Relaxed crystal structures

Li4Si2H (Cmmm), relaxed in r2SCAN:
{"group": "Cmmm", "cell": {"a": 3.745, "b": 11.752, "c": 4.123}, "sites": [["Li", "2a", 0, 0, 0], ["Li", "2c", 0.5, 0, 0.5], ["Li", "4i", 0, 0.3317, 0], ["Si", "4j", 0, 0.1865, 0.5], ["H", "2b", 0.5, 0, 0]]}

LiZnSi (P-6m2), relaxed in r2SCAN:
{"group": "P-6m2", "cell": {"a": 4.172, "c": 3.024}, "sites": [["Li", "1a", 0, 0, 0], ["Zn", "1d", "1/3", "2/3", 0.5], ["Si", "1f", "2/3", "1/3", 0.5]]}

LiZnSi (F-43m), relaxed in PBEsol:
{"group": "F-43m", "cell": {"a": 5.78}, "sites": [["Si", "4a", 0, 0, 0], ["Zn", "4c", 0.25, 0.25, 0.25], ["Li", "4d", 0.75, 0.75, 0.75]]}

Li4GeSi (R3m), relaxed in r2SCAN:
{"group": "R3m", "cell": {"a": 4.364, "c": 18.569}, "sites": [["Si", "3a", 0, 0, 0.067], ["Ge", "3a", 0, 0, 0.9421], ["Li", "3a", 0, 0, 0.2103], ["Li", "3a", 0, 0, 0.7994], ["Li", "3a", 0, 0, 0.3627], ["Li", "3a", 0, 0, 0.6509]]}

LiBeSi (P63/mmc), relaxed in r2SCAN:
{"group": "P6_3/mmc", "cell": {"a": 3.93, "c": 5.666}, "sites": [["Li", "2a", 0, 0, 0], ["Be", "2c", "1/3", "2/3", 0.25], ["Si", "2d", "1/3", "2/3", 0.75]]}

Li6SiSb (P4/mmm), relaxed in r2SCAN:
{"group": "P4/mmm", "cell": {"a": 4.434, "c": 6.522}, "sites": [["Si", "1a", 0, 0, 0], ["Sb", "1d", 0.5, 0.5, 0.5], ["Li", "1c", 0.5, 0.5, 0], ["Li", "1b", 0, 0, 0.5], ["Li", "4i", 0, 0.5, 0.2378]]}

Li3ZnSi (R3m), relaxed in r2SCAN:
{"group": "R3m", "cell": {"a": 4.231, "c": 13.52}, "sites": [["Li", "3a", 0, 0, 0], ["Si", "3a", 0, 0, 0.1956], ["Zn", "3a", 0, 0, 0.8063], ["Li", "3a", 0, 0, 0.4024], ["Li", "3a", 0, 0, 0.5931]]}

LiAlSi (P4/nmm), relaxed in PBEsol:
{"group": "P4/nmm", "origin": 2, "cell": {"a": 3.971, "c": 6.629}, "sites": [["Al", "2a", 0.75, 0.25, 0], ["Si", "2c", 0.25, 0.25, 0.2395], ["Li", "2c", 0.25, 0.25, 0.6397]]}

Li2CaSi (Fm-3m), relaxed in r2SCAN:
{"group": "Fm-3m", "cell": {"a": 6.557}, "sites": [["Si", "4a", 0, 0, 0], ["Ca", "4b", 0.5, 0.5, 0.5], ["Li", "8c", 0.25, 0.25, 0.25]]}

LiBeSi (P63/mmc), relaxed in PBEsol:
{"group": "P6_3/mmc", "cell": {"a": 3.917, "c": 5.563}, "sites": [["Li", "2a", 0, 0, 0], ["Be", "2c", "1/3", "2/3", 0.25], ["Si", "2d", "1/3", "2/3", 0.75]]}
